Relaxed structures from a DFT study of B on Al's site in In3AlAs4 (P-43m)

They can include metastable forms and reference structures, such as a clean host or a free molecule. Learned potentials proposed many of the starting structures, and made any amorphous part.

A periodic cell (Al5As24BIn18), relaxed in r2SCAN+rVV10:
48
Lattice="-5.9727 -5.9727 5.9727 -5.9727 5.9727 5.9727 -5.9727 0 -11.9455" pbc="T T T"
In -8.885 0.027 -9.013
As -7.436 1.478 -7.372
In -9.036 -3.064 -5.999
In -9.035 3.064 -5.965
Al -6.008 0.002 -5.944
As -10.702 -4.717 -4.723
As -7.458 -1.485 -4.558
As -10.517 1.43 -4.537
As -4.52 1.402 -4.499
In -11.967 -3.055 -3.063
In -11.936 3.08 -3.066
In -8.956 -0.01 -2.981
In -5.969 2.981 -2.983
In -2.921 0.002 -2.911
As -10.525 -1.488 -1.477
As -13.357 1.479 -1.497
As -4.557 -1.417 -1.419
As -7.401 1.419 -1.411
As -10.528 4.572 -1.424
As -16.664 -1.23 -1.248
Al -11.947 -0.002 -0.06
In -8.962 -3.011 -0.001
In -8.961 2.999 0
Al -5.975 -0.002 0.061
As -1.252 -1.228 1.247
As -13.366 -1.419 1.418
As -10.519 1.418 1.411
As -7.39 4.569 1.423
As -7.395 -1.492 1.477
As -4.562 1.479 1.494
In -14.997 0.004 2.91
In -8.963 -0.011 2.978
In -11.95 2.983 2.979
In -5.951 -3.057 3.059
In -5.98 3.079 3.065
As -4.506 -1.407 4.506
As -13.399 1.407 4.497
As -7.401 1.43 4.535
As -10.466 -1.481 4.554
As -7.222 -4.713 4.722
Al -11.914 0.004 5.943
B -5.977 -5.958 5.972
In -8.889 -3.061 5.994
Al -5.974 -0.004 5.972
In -8.883 3.067 5.96
As -7.442 -1.409 7.436
As -10.48 1.479 7.367
In -9.035 0.025 9.01

A periodic cell (Al5As24BIn18, charge +2), relaxed in r2SCAN+rVV10:
48
Lattice="-5.9727 -5.9727 5.9727 -5.9727 5.9727 5.9727 -5.9727 0 -11.9455" pbc="T T T"
As -7.457 1.424 -7.376
In -8.984 -3.049 -6.083
Al -11.903 -0.002 -5.959
Al -6.003 -0.024 -5.932
In -8.988 3.059 -5.887
As -10.557 -5.014 -5.035
As -7.462 -1.505 -4.564
As -10.493 1.424 -4.533
As -4.543 1.392 -4.51
In -11.9 3.1 -3.1
In -8.908 0.006 -2.993
In -3.008 -0.011 -2.907
In -14.955 0.098 -2.944
In -12.094 -2.847 -2.823
As -13.282 1.495 -1.518
As -4.599 -1.455 -1.436
As -10.435 -1.436 -1.42
As -7.39 1.436 -1.411
As -10.532 4.57 -1.424
As -16.534 -0.903 -0.919
In -8.946 -3.054 0.024
Al -11.904 0.035 -0.035
Al -6.014 -0.048 0.022
B -0.307 0.016 -0.002
In -8.956 3.002 -0.011
As -1.364 -1.259 1.283
As -13.294 -1.422 1.427
As -10.477 1.43 1.427
As -4.539 1.41 1.426
As -7.407 4.623 1.437
As -7.399 -1.511 1.48
In -6.18 2.833 2.828
In -14.957 -0.073 2.929
In -11.905 -3.001 3.004
In -8.939 -0.02 2.979
In -2.98 -0.008 2.961
In -11.959 2.957 2.955
In -5.98 -3.084 3.056
As -4.552 -1.437 4.512
As -13.404 1.405 4.485
As -10.476 -1.45 4.551
As -7.413 1.434 4.615
As -7.346 -4.687 4.688
Al -11.922 0.006 5.923
In -8.943 -3.034 5.969
In -8.961 3.063 5.978
As -7.44 -1.424 7.4
As -10.507 1.453 7.376

A periodic cell (Al5As24BIn18, charge -2), relaxed in r2SCAN+rVV10:
48
Lattice="-5.9727 -5.9727 5.9727 -5.9727 5.9727 5.9727 -5.9727 0 -11.9455" pbc="T T T"
In -8.808 0.011 -9.001
As -10.427 -1.421 -7.395
As -7.351 1.561 -7.439
Al -11.947 -0.024 -5.967
Al -6.058 0.028 -5.973
In -8.999 3.072 -5.976
In -9.171 -3.136 -5.76
As -10.974 -4.985 -4.997
As -7.472 -1.448 -4.542
As -10.507 1.44 -4.539
As -4.591 1.472 -4.548
As -13.257 -1.514 -4.442
In -11.464 -3.145 -3.072
In -11.955 3.076 -3.06
In -6.028 -2.96 -2.95
In -3.017 0.005 -3.028
In -14.9 -0.052 -2.915
In -8.984 -0.013 -2.939
As -10.546 4.638 -1.465
As -4.557 -1.42 -1.432
As -7.397 1.436 -1.414
As -13.416 1.542 -1.414
As -10.548 -1.332 -1.305
In -9.018 3.015 -0.061
In -8.95 -2.969 -0.006
Al -5.972 -0.02 0.035
Al -12.004 0.098 0.051
As -4.506 1.39 1.431
As -7.427 4.522 1.397
As -7.363 -1.496 1.501
As -13.485 -1.294 1.506
As -10.524 1.487 1.475
In -15.173 0.346 2.886
In -5.978 2.955 2.938
In -11.995 -2.917 2.977
In -8.978 -0.032 2.976
In -5.902 -3.07 3.092
As -7.407 1.398 4.513
As -7.301 -4.805 4.587
As -10.441 -1.511 4.589
As -13.365 1.391 4.57
As -4.755 4.588 4.568
B -6.15 5.718 5.684
In -8.964 2.962 5.937
In -8.796 -3.088 6.02
Al -11.895 -0.03 5.991
As -7.309 4.62 7.123
As -10.457 1.389 7.432

A periodic cell (Al5As24BIn18, charge -2, atomic moments summing to 0.9 μB), relaxed in r2SCAN+rVV10:
48
Lattice="-5.9727 -5.9727 5.9727 -5.9727 5.9727 5.9727 -5.9727 0 -11.9455" pbc="T T T"
In -8.895 -0.007 -8.999
As -10.446 -1.46 -7.396
As -7.432 1.492 -7.399
Al -5.976 0.046 -5.972
In -9.073 3.036 -5.998
In -9.015 -3.095 -5.85
As -10.796 -4.793 -4.81
As -7.397 -1.427 -4.564
As -13.423 -1.417 -4.482
As -10.528 1.409 -4.53
As -4.516 1.454 -4.521
In -11.891 -3.079 -3.096
In -11.983 3.066 -3.072
In -8.954 -0.025 -2.98
In -2.96 -0.015 -2.951
In -6.022 3 -3.001
In -15.012 0.03 -2.889
As -10.527 -1.488 -1.462
As -13.361 1.492 -1.451
As -10.523 4.596 -1.476
As -4.546 -1.448 -1.411
As -7.403 1.408 -1.408
Al -11.956 -0.017 -0.067
B -0.108 -0.044 -0.06
In -8.922 -2.984 -0.01
Al -5.964 -0.019 0.034
In -9.005 2.993 -0.04
As -1.305 -1.268 1.223
As -13.408 -1.418 1.382
As -10.532 1.392 1.4
As -7.427 4.527 1.406
As -7.361 -1.474 1.475
As -4.559 1.435 1.468
In -15.011 0.094 2.85
In -8.964 -0.021 2.973
In -11.94 2.982 2.968
In -5.962 3.05 3.024
In -5.957 -3.075 3.078
As -10.471 -1.506 4.546
As -13.384 1.392 4.498
As -7.404 1.42 4.527
As -7.262 -4.757 4.687
As -4.776 4.72 4.705
Al -11.926 -0.042 5.946
In -8.878 -3.074 5.997
Al -5.98 -0.031 5.965
In -8.914 3.005 5.997
As -10.515 1.419 7.383

A periodic cell (Al5As24BIn18, charge -4), relaxed in r2SCAN+rVV10:
48
Lattice="-5.9727 -5.9727 5.9727 -5.9727 5.9727 5.9727 -5.9727 0 -11.9455" pbc="T T T"
In -8.77 0.04 -9.1
As -7.156 1.544 -7.583
As -10.464 -1.304 -7.442
Al -5.894 0.114 -5.975
In -8.843 2.865 -6.035
In -9.353 -2.89 -5.582
As -10.914 -5.11 -4.957
As -7.369 -1.317 -4.593
As -10.47 1.45 -4.486
In -11.508 -2.867 -3.405
In -6.023 -2.895 -2.998
In -8.932 -0.01 -2.929
In -12.007 2.891 -2.866
In -2.819 0.045 -2.823
As -7.545 -4.48 -1.522
As -4.532 -1.431 -1.426
As -10.593 -1.321 -1.363
As -7.362 1.483 -1.426
As -10.514 4.549 -1.42
As -13.598 1.54 -1.246
In -8.969 -2.854 0.009
Al -12.046 0.094 0.025
Al -5.879 0.085 -0.004
In -8.964 3.001 0.003
As -4.314 1.542 1.232
As -13.396 -1.43 1.434
As -7.337 -1.33 1.389
As -10.566 1.492 1.445
As -7.413 4.551 1.423
As -10.394 -4.488 1.53
In -15.114 0.048 2.821
In -9.005 -0.009 2.945
In -5.906 2.89 2.851
In -11.911 -2.899 3.01
In -6.37 -2.887 3.39
As -7.439 1.448 4.478
As -10.577 -1.309 4.603
As -4.647 4.34 4.645
As -7.005 -5.116 4.945
In -8.551 -2.871 5.54
Al -12.047 0.123 5.975
Al -5.972 0.074 5.973
In -9.061 2.87 6.024
B -5.966 5.281 5.958
As -7.288 4.35 7.288
As -7.446 -1.309 7.434
As -10.751 1.544 7.571
In -9.135 0.026 9.079

A periodic cell (Al5As24BIn18, charge -3, atomic moments summing to 0.5 μB), relaxed in r2SCAN+rVV10:
48
Lattice="-5.9727 -5.9727 5.9727 -5.9727 5.9727 5.9727 -5.9727 0 -11.9455" pbc="T T T"
In -8.854 -0.022 -8.961
As -7.362 1.56 -7.461
As -10.369 -1.495 -7.291
Al -11.931 -0.046 -5.963
Al -5.992 0.077 -6.007
In -9.015 3.052 -5.986
In -9.076 -3.237 -5.546
As -11.074 -5.038 -5.079
As -7.381 -1.358 -4.563
As -10.512 1.442 -4.531
As -13.272 -1.503 -4.427
In -11.488 -3.192 -3.105
In -6.021 -2.941 -2.974
In -8.934 0.017 -2.96
In -3.063 -0.006 -3.044
In -11.962 3.074 -3.047
In -14.913 -0.033 -2.876
As -10.502 4.693 -1.534
As -4.554 -1.441 -1.409
As -10.504 -1.348 -1.361
As -13.403 1.549 -1.389
As -7.381 1.461 -1.398
In -9.043 3.042 -0.087
In -8.891 -2.933 -0.013
Al -5.959 -0.015 0.036
Al -11.973 0.068 0.007
As -10.533 -4.449 1.401
As -4.508 1.395 1.444
As -10.525 1.478 1.449
As -7.446 4.516 1.398
As -7.319 -1.478 1.52
As -13.477 -1.295 1.457
In -15.15 0.461 2.752
In -5.987 2.953 2.948
In -12.006 -2.9 2.959
In -8.979 -0.032 2.968
In -5.894 -3.067 3.161
As -13.356 1.398 4.549
As -7.41 1.382 4.524
As -7.357 -4.82 4.575
As -10.458 -1.503 4.589
As -4.793 4.59 4.593
B -6.254 5.694 5.69
In -8.798 -3.078 6.025
Al -11.921 -0.029 5.99
In -8.99 2.911 5.977
As -7.363 4.58 7.151
As -10.506 1.368 7.463

A periodic cell (Al5As24BIn18, charge -1, atomic moments summing to 0.5 μB), relaxed in r2SCAN+rVV10:
48
Lattice="-5.9727 -5.9727 5.9727 -5.9727 5.9727 5.9727 -5.9727 0 -11.9455" pbc="T T T"
In -8.871 0.008 -9.015
As -7.436 1.48 -7.375
In -9.057 -3.087 -5.995
In -9.056 3.053 -5.979
Al -6.028 -0.017 -5.947
As -10.736 -4.731 -4.732
As -7.477 -1.507 -4.559
As -10.533 1.416 -4.536
As -4.54 1.39 -4.501
In -11.928 -3.046 -3.054
In -11.977 3.064 -3.067
In -8.97 -0.024 -2.98
In -5.994 2.98 -2.992
In -2.918 -0.003 -2.929
As -13.379 1.449 -1.49
As -10.536 -1.469 -1.442
As -4.551 -1.426 -1.426
As -7.403 1.399 -1.414
As -10.545 4.552 -1.428
In -8.974 -3.029 -0.006
Al -11.97 -0.003 -0.047
Al -5.975 -0.026 0.038
In -8.971 2.982 -0.01
As -1.26 -1.241 1.222
As -13.398 -1.416 1.416
As -10.535 1.403 1.405
As -7.396 4.545 1.415
As -7.405 -1.494 1.452
As -4.558 1.422 1.462
In -15.03 0.018 2.911
In -5.967 -3.054 3.043
In -8.97 -0.022 2.966
In -11.944 2.978 2.977
In -5.933 3.057 3.025
As -10.47 -1.497 4.548
As -4.507 -1.415 4.501
As -13.406 1.394 4.491
As -7.39 1.418 4.504
As -7.217 -4.728 4.708
As -4.745 4.731 4.721
Al -11.922 -0.012 5.938
In -8.875 3.045 5.938
B -5.992 5.966 5.944
In -8.891 -3.085 5.986
Al -5.989 -0.018 5.968
As -7.455 -1.43 7.44
As -10.485 1.473 7.355
In -9.057 0 9.002

A periodic cell (Al11As48BIn36), relaxed in r2SCAN+rVV10:
96
Lattice="5.9727 11.9455 5.9727 5.9727 5.9727 -11.9455 -5.9727 11.9455 -5.9727" pbc="T T T"
In 0.01 15.006 -14.999
As 1.429 16.501 -13.371
In 2.99 20.903 -11.956
In 3.053 8.902 -11.937
Al -0.003 11.952 -11.944
In 2.991 14.943 -11.943
Al 0.003 17.927 -11.942
As 4.547 10.53 -10.519
As 1.425 13.387 -10.513
As -1.427 16.5 -10.517
As 4.544 16.509 -10.511
As 7.434 19.341 -10.481
As 1.429 19.355 -10.514
As 4.547 22.458 -10.519
In 3.052 5.994 -9.027
In 5.969 8.901 -9.029
In -0.015 8.973 -8.953
In 2.989 11.959 -8.956
In 5.978 14.948 -8.961
In 5.981 20.909 -8.953
In 2.995 23.909 -8.968
In -3.054 11.966 -8.895
In 0 14.952 -8.949
In 2.981 17.932 -8.945
As 4.55 7.41 -7.401
As 1.43 10.527 -7.402
As 7.395 10.481 -7.443
As -1.427 13.382 -7.397
As 4.552 13.389 -7.401
As 1.42 16.513 -7.377
As 7.402 16.506 -7.394
As 4.539 19.362 -7.389
As 7.431 22.433 -7.377
As 1.437 22.478 -7.405
As 4.568 25.36 -7.441
In 2.993 2.999 -5.987
Al 0.003 5.979 -5.976
In -3.053 9.032 -5.963
In 2.998 8.978 -5.973
Al 0.003 11.953 -5.972
Al 6.006 11.956 -5.998
In -3.056 14.873 -5.978
In 2.989 14.944 -5.967
In 9.034 15.009 -5.983
Al 5.968 17.927 -5.966
In 2.974 20.912 -5.956
Al -0.026 17.928 -5.94
As -4.717 13.207 -4.717
As 10.692 16.675 -4.718
As 4.569 10.541 -4.553
As 7.449 13.417 -4.574
As -1.47 16.453 -4.552
As 1.433 7.414 -4.547
As -1.426 10.527 -4.545
As 1.43 13.382 -4.545
As 4.54 16.506 -4.536
As 1.397 19.389 -4.496
As 7.392 19.361 -4.542
As 4.503 22.492 -4.511
In -2.98 5.969 -2.981
In 2.992 5.986 -2.984
In 0.003 8.971 -2.982
In 5.978 8.972 -2.985
In -3.049 11.949 -3.05
In 2.999 11.96 -2.993
In -0.01 14.93 -2.984
In 5.989 14.94 -2.998
In 2.977 17.937 -2.977
In 0.008 2.931 -2.92
In -0.01 20.982 -2.911
As -1.457 13.359 -1.458
As 7.436 16.519 -1.47
As 1.428 4.558 -1.426
As -1.426 7.412 -1.427
As 4.546 7.417 -1.421
As 1.435 10.536 -1.429
As 4.556 13.389 -1.434
As 1.427 16.484 -1.426
As -1.426 19.343 -1.426
As 4.505 19.387 -1.404
As 1.257 22.647 -1.254
B 0.001 0.006 0.003
Al 0.003 5.984 0.002
In 2.986 8.975 0.005
Al 0.004 11.958 0.004
Al 5.978 11.955 -0.005
In 2.992 14.935 0.01
Al 0.003 17.914 0.002
As 1.43 7.414 1.43
As 4.551 10.534 1.429
As 7.403 13.388 1.42
As 1.43 19.344 1.431
As 4.568 16.462 1.458
In 2.984 5.972 2.983
In 3.051 11.952 3.052
As 4.719 13.21 4.719

A periodic cell (Al5As24BIn18), relaxed in HSE06:
48
Lattice="-5.9727 -5.9727 5.9727 -5.9727 5.9727 5.9727 -5.9727 0 -11.9455" pbc="T T T"
In -8.893 0.021 -9.009
As -7.441 1.475 -7.375
In -9.029 -3.057 -5.996
In -9.034 3.064 -5.968
Al -6.002 0.006 -5.948
As -10.697 -4.71 -4.723
As -7.451 -1.476 -4.556
As -10.51 1.434 -4.537
As -4.518 1.409 -4.496
In -11.967 -3.053 -3.055
In -11.937 3.071 -3.062
In -5.977 -2.986 -2.993
In -8.957 -0.015 -2.98
In -5.969 2.986 -2.982
In -2.923 -0.003 -2.913
As -10.522 -1.487 -1.472
As -13.364 1.475 -1.491
As -4.553 -1.418 -1.417
As -7.406 1.423 -1.418
As -10.528 4.565 -1.427
Al -11.943 0.002 -0.054
In -8.961 -3.013 -0.002
In -8.96 2.999 -0.002
Al -5.979 0.001 0.054
As -1.255 -1.232 1.251
As -13.367 -1.42 1.415
As -10.512 1.425 1.416
As -7.392 4.564 1.427
As -7.399 -1.49 1.473
As -4.555 1.474 1.486
In -14.997 -0.005 2.91
In -8.963 -0.015 2.978
In -5.952 -3.055 3.053
In -5.979 3.071 3.059
As -4.513 -1.415 4.512
As -13.402 1.409 4.492
As -7.408 1.435 4.533
As -10.471 -1.473 4.555
As -7.224 -4.71 4.722
Al -11.922 0.007 5.947
B -5.976 -5.958 5.975
In -8.893 -3.056 5.991
Al -5.974 0.005 5.972
In -8.887 3.064 5.963
As -7.435 -1.417 7.431
As -10.477 1.474 7.373
In -9.026 0.018 9.006
As -10.692 -1.232 10.692

A periodic cell (Al5As24BIn18, charge +2), relaxed in HSE06:
48
Lattice="-5.9727 -5.9727 5.9727 -5.9727 5.9727 5.9727 -5.9727 0 -11.9455" pbc="T T T"
As -7.479 1.432 -7.361
In -8.974 -3.039 -6.092
Al -11.905 0.002 -5.968
Al -5.991 -0.008 -5.929
In -8.986 3.051 -5.852
As -10.474 -5.082 -5.093
As -7.463 -1.495 -4.571
As -10.515 1.433 -4.525
As -4.521 1.391 -4.499
In -11.914 3.105 -3.092
In -8.927 0.004 -3.012
In -5.929 2.948 -2.956
In -2.985 -0.025 -2.908
In -12.206 -2.703 -2.686
As -4.593 -1.462 -1.456
As -13.282 1.5 -1.517
As -10.418 -1.403 -1.378
As -7.411 1.423 -1.42
As -10.537 4.574 -1.438
As -16.451 -0.854 -0.864
In -8.937 -3.056 0.035
Al -6.011 -0.061 -0.004
B -0.273 0.016 -0.003
Al -11.906 0.053 -0.008
In -8.981 2.998 -0.033
As -1.353 -1.259 1.275
As -13.276 -1.44 1.444
As -10.48 1.445 1.446
As -4.519 1.377 1.389
As -7.418 4.596 1.415
As -7.403 -1.499 1.48
In -6.261 2.712 2.716
In -14.932 -0.091 2.937
In -8.97 -0.042 2.985
In -2.97 -0.013 2.951
In -11.973 2.962 2.957
In -5.98 -3.068 3.052
As -4.543 -1.434 4.508
As -13.407 1.404 4.489
As -10.478 -1.476 4.56
As -7.438 1.42 4.602
As -7.325 -4.692 4.681
Al -11.917 0.003 5.925
In -8.922 -3.043 5.965
In -8.958 3.076 5.969
As -7.46 -1.4 7.407
As -10.512 1.474 7.372
In -8.992 0.132 8.992

A periodic cell (Al5As24BIn18, charge -2), relaxed in HSE06:
48
Lattice="-5.9727 -5.9727 5.9727 -5.9727 5.9727 5.9727 -5.9727 0 -11.9455" pbc="T T T"
In -8.809 0.015 -9.004
As -10.421 -1.424 -7.401
As -7.362 1.561 -7.437
Al -11.948 -0.037 -5.964
Al -6.065 0.029 -5.971
In -9.002 3.073 -5.972
In -9.169 -3.144 -5.775
As -10.968 -4.986 -4.993
As -7.478 -1.46 -4.546
As -10.508 1.435 -4.54
As -4.585 1.471 -4.549
As -13.258 -1.518 -4.428
In -11.469 -3.158 -3.06
In -11.95 3.075 -3.062
In -3.018 0 -3.023
In -6.036 -2.964 -2.949
In -14.902 -0.048 -2.916
In -8.986 -0.021 -2.944
As -10.549 4.634 -1.458
As -4.562 -1.424 -1.428
As -7.404 1.439 -1.421
As -13.412 1.543 -1.423
As -10.553 -1.331 -1.311
In -9.015 3.017 -0.057
In -8.953 -2.967 -0.015
Al -5.976 -0.012 0.034
Al -12.005 0.098 0.052
As -4.503 1.401 1.432
As -7.424 4.529 1.395
As -7.367 -1.496 1.498
As -13.487 -1.298 1.506
As -10.524 1.489 1.479
In -15.176 0.342 2.895
In -5.984 2.957 2.94
In -11.994 -2.917 2.974
In -8.973 -0.029 2.978
In -5.905 -3.066 3.09
As -7.403 1.396 4.519
As -7.3 -4.803 4.584
As -10.436 -1.514 4.582
As -13.367 1.388 4.575
As -4.753 4.587 4.566
B -6.142 5.726 5.684
In -8.956 2.97 5.937
In -8.789 -3.083 6.02
Al -11.886 -0.026 5.988
As -7.301 4.625 7.127
As -10.453 1.401 7.434

A periodic cell (Al5As24BIn18, charge -4), relaxed in HSE06:
48
Lattice="-5.9727 -5.9727 5.9727 -5.9727 5.9727 5.9727 -5.9727 0 -11.9455" pbc="T T T"
In -8.773 0.043 -9.096
As -7.161 1.548 -7.587
As -10.46 -1.312 -7.445
Al -5.902 0.114 -5.977
In -8.849 2.868 -6.04
In -9.355 -2.891 -5.58
As -10.907 -5.114 -4.949
As -7.367 -1.324 -4.588
As -10.477 1.451 -4.495
In -11.513 -2.869 -3.408
In -6.022 -2.899 -2.992
In -8.937 -0.01 -2.939
In -12.008 2.895 -2.873
In -2.823 0.042 -2.823
As -7.545 -4.483 -1.516
As -4.532 -1.431 -1.418
As -10.592 -1.324 -1.369
As -7.368 1.486 -1.436
As -10.517 4.553 -1.426
As -13.595 1.544 -1.255
In -8.969 -2.854 0.008
Al -12.041 0.098 0.02
Al -5.884 0.092 -0.001
In -8.964 3.006 0.001
As -4.313 1.544 1.24
As -13.396 -1.432 1.426
As -7.335 -1.333 1.39
As -10.558 1.493 1.449
As -7.41 4.551 1.428
As -10.394 -4.491 1.523
In -15.107 0.046 2.821
In -5.904 2.89 2.858
In -11.908 -2.901 3.003
In -8.994 -0.009 2.95
In -6.372 -2.886 3.396
As -7.436 1.452 4.488
As -10.572 -1.314 4.595
As -4.649 4.348 4.644
As -7.016 -5.119 4.941
In -8.55 -2.872 5.545
Al -12.037 0.121 5.976
Al -5.974 0.056 5.973
In -9.06 2.872 6.03
B -5.967 5.293 5.959
As -7.29 4.359 7.288
As -7.454 -1.315 7.442
As -10.748 1.545 7.575
In -9.134 0.031 9.08

A periodic cell (Al5As24BIn18, charge -3, net moment 1 μB), relaxed in HSE06:
48
Lattice="-5.9727 -5.9727 5.9727 -5.9727 5.9727 5.9727 -5.9727 0 -11.9455" pbc="T T T"
In -8.861 -0.023 -8.957
As -7.375 1.559 -7.457
As -10.368 -1.501 -7.291
Al -11.933 -0.055 -5.962
Al -5.994 0.078 -6.008
In -9.018 3.054 -5.982
In -9.063 -3.248 -5.554
As -11.064 -5.039 -5.077
As -7.384 -1.36 -4.565
As -10.513 1.437 -4.532
As -13.278 -1.504 -4.421
In -11.504 -3.205 -3.102
In -6.029 -2.94 -2.974
In -8.935 0.012 -2.962
In -3.06 -0.011 -3.041
In -11.955 3.076 -3.049
In -14.915 -0.031 -2.877
As -10.498 4.694 -1.532
As -10.511 -1.353 -1.372
As -4.558 -1.441 -1.408
As -13.397 1.547 -1.402
As -7.386 1.467 -1.403
In -9.043 3.044 -0.083
In -8.897 -2.929 -0.019
Al -5.963 -0.009 0.038
Al -11.969 0.068 0.004
As -10.526 -4.451 1.399
As -4.508 1.403 1.448
As -7.443 4.52 1.398
As -7.321 -1.484 1.521
As -13.47 -1.303 1.455
As -10.526 1.482 1.453
In -15.138 0.457 2.749
In -12 -2.904 2.957
In -8.975 -0.031 2.966
In -5.994 2.954 2.953
In -5.89 -3.068 3.161
As -7.413 1.381 4.529
As -7.359 -4.816 4.576
As -10.452 -1.502 4.582
As -13.358 1.403 4.555
As -4.793 4.592 4.592
B -6.252 5.701 5.697
In -8.8 -3.074 6.027
Al -11.916 -0.025 5.987
In -8.988 2.92 5.976
As -7.365 4.587 7.157
As -10.502 1.374 7.462

A periodic cell (Al5As24BIn18, charge -1, net moment 1 μB), relaxed in HSE06:
48
Lattice="-5.9727 -5.9727 5.9727 -5.9727 5.9727 5.9727 -5.9727 0 -11.9455" pbc="T T T"
In -8.88 0.007 -9.015
As -7.44 1.478 -7.38
In -9.053 -3.079 -5.987
Al -6.02 -0.01 -5.95
In -9.054 3.051 -5.981
As -10.734 -4.729 -4.732
As -7.471 -1.496 -4.557
As -10.527 1.42 -4.536
As -4.533 1.398 -4.498
In -11.971 3.056 -3.062
In -11.925 -3.044 -3.046
In -8.973 -0.028 -2.978
In -5.994 2.982 -2.992
In -2.923 -0.014 -2.93
As -13.391 1.451 -1.487
As -10.537 -1.464 -1.436
As -4.554 -1.431 -1.428
As -7.409 1.404 -1.421
As -10.543 4.549 -1.431
In -8.973 -3.028 -0.011
Al -11.968 0.007 -0.042
Al -5.978 -0.026 0.031
B -0.024 -0.006 -0.024
In -8.972 2.982 -0.01
As -1.264 -1.247 1.226
As -13.398 -1.418 1.413
As -10.525 1.407 1.412
As -4.552 1.418 1.45
As -7.397 4.539 1.418
As -7.407 -1.497 1.452
In -15.027 0.011 2.909
In -5.966 -3.056 3.043
In -8.965 -0.025 2.969
In -11.944 2.978 2.971
In -5.924 3.053 3.019
As -10.475 -1.492 4.548
As -4.51 -1.423 4.504
As -13.407 1.398 4.486
As -7.393 1.427 4.503
As -7.227 -4.729 4.71
As -4.748 4.73 4.722
Al -11.928 -0.01 5.942
In -8.882 3.044 5.938
In -8.894 -3.077 5.986
Al -5.987 -0.011 5.965
As -7.445 -1.435 7.436
As -10.482 1.469 7.362
In -9.052 -0.011 8.999

A periodic cell (Al5As24BIn18), relaxed in DD-RSH-CAM:
48
Lattice="-5.9727 -5.9727 5.9727 -5.9727 5.9727 5.9727 -5.9727 0 -11.9455" pbc="T T T"
In -8.885 0.027 -9.013
As -7.436 1.478 -7.372
In -9.036 -3.064 -5.999
In -9.035 3.064 -5.965
Al -6.008 0.002 -5.944
As -10.702 -4.717 -4.723
As -7.458 -1.485 -4.558
As -10.517 1.43 -4.537
As -4.52 1.402 -4.499
In -11.967 -3.055 -3.063
In -11.936 3.08 -3.066
In -8.956 -0.01 -2.981
In -5.969 2.981 -2.983
In -2.921 0.002 -2.911
As -10.525 -1.488 -1.477
As -13.357 1.479 -1.497
As -4.557 -1.417 -1.419
As -7.401 1.419 -1.411
As -10.528 4.572 -1.424
As -16.664 -1.23 -1.248
Al -11.947 -0.002 -0.06
In -8.962 -3.011 -0.001
In -8.961 2.999 0
Al -5.975 -0.002 0.061
As -1.252 -1.228 1.247
As -13.366 -1.419 1.418
As -10.519 1.418 1.411
As -7.39 4.569 1.423
As -7.395 -1.492 1.477
As -4.562 1.479 1.494
In -14.997 0.004 2.91
In -8.963 -0.011 2.978
In -11.95 2.983 2.979
In -5.951 -3.057 3.059
In -5.98 3.079 3.065
As -4.506 -1.407 4.506
As -13.399 1.407 4.497
As -7.401 1.43 4.535
As -10.466 -1.481 4.554
As -7.222 -4.713 4.722
Al -11.914 0.004 5.943
B -5.977 -5.958 5.972
In -8.889 -3.061 5.994
Al -5.974 -0.004 5.972
In -8.883 3.067 5.96
As -7.442 -1.409 7.436
As -10.48 1.479 7.367
In -9.035 0.025 9.01

A periodic cell (Al5As24BIn18, charge +2), relaxed in DD-RSH-CAM:
48
Lattice="-5.9727 -5.9727 5.9727 -5.9727 5.9727 5.9727 -5.9727 0 -11.9455" pbc="T T T"
As -7.466 1.425 -7.364
In -8.981 -3.043 -6.088
Al -11.904 0.002 -5.963
Al -5.995 -0.009 -5.929
In -8.988 3.051 -5.868
As -10.502 -5.076 -5.09
As -7.461 -1.493 -4.578
As -10.515 1.427 -4.53
As -4.531 1.389 -4.509
In -11.913 3.103 -3.09
In -8.921 0.005 -3.008
In -5.933 2.956 -2.96
In -2.993 -0.022 -2.911
In -12.16 -2.752 -2.732
As -13.28 1.49 -1.514
As -4.603 -1.454 -1.446
As -10.423 -1.407 -1.383
As -7.402 1.425 -1.412
As -10.542 4.577 -1.425
As -16.481 -0.865 -0.874
In -8.934 -3.053 0.034
Al -6.013 -0.053 0.004
Al -11.905 0.049 -0.016
B -0.294 0.015 -0.005
In -8.97 3.004 -0.021
As -1.357 -1.26 1.276
As -13.277 -1.431 1.431
As -10.485 1.439 1.437
As -4.525 1.381 1.397
As -7.402 4.611 1.421
As -7.394 -1.493 1.479
In -6.223 2.754 2.761
In -14.944 -0.087 2.933
In -8.959 -0.029 2.986
In -2.973 -0.017 2.957
In -11.973 2.961 2.956
In -5.979 -3.074 3.051
As -4.554 -1.43 4.516
As -13.406 1.396 4.49
As -10.48 -1.461 4.561
As -7.425 1.424 4.617
As -7.332 -4.693 4.68
Al -11.918 0.007 5.922
In -8.928 -3.04 5.964
In -8.963 3.073 5.974
As -7.445 -1.407 7.399
As -10.515 1.459 7.367
In -8.991 0.111 8.993

A periodic cell (Al5As24BIn18, charge -2), relaxed in DD-RSH-CAM:
48
Lattice="-5.9727 -5.9727 5.9727 -5.9727 5.9727 5.9727 -5.9727 0 -11.9455" pbc="T T T"
In -8.806 0.014 -9.003
As -10.419 -1.422 -7.396
As -7.357 1.566 -7.439
Al -11.947 -0.039 -5.964
Al -6.064 0.032 -5.975
In -9.001 3.075 -5.972
In -9.169 -3.144 -5.767
As -10.972 -4.987 -4.992
As -7.473 -1.455 -4.553
As -4.59 1.473 -4.554
As -10.51 1.432 -4.543
As -13.252 -1.517 -4.426
In -11.469 -3.156 -3.062
In -11.95 3.076 -3.062
In -3.02 0.001 -3.026
In -6.039 -2.965 -2.949
In -14.899 -0.05 -2.913
In -8.986 -0.024 -2.945
As -10.549 4.641 -1.459
As -4.566 -1.422 -1.427
As -7.402 1.435 -1.419
As -13.412 1.547 -1.419
As -10.563 -1.33 -1.31
In -9.017 3.017 -0.059
In -8.953 -2.968 -0.02
Al -5.975 -0.013 0.035
Al -12.01 0.101 0.052
As -4.503 1.396 1.43
As -7.422 4.531 1.392
As -7.364 -1.496 1.496
As -13.487 -1.292 1.506
As -10.528 1.487 1.476
In -15.175 0.348 2.893
In -5.983 2.956 2.938
In -11.996 -2.916 2.974
In -8.974 -0.03 2.978
In -5.904 -3.066 3.093
As -7.399 1.393 4.521
As -7.3 -4.805 4.585
As -10.436 -1.515 4.587
As -13.364 1.379 4.577
As -4.755 4.589 4.568
B -6.144 5.725 5.686
In -8.959 2.968 5.937
In -8.786 -3.084 6.021
Al -11.883 -0.029 5.989
As -7.303 4.623 7.126
As -10.454 1.395 7.435
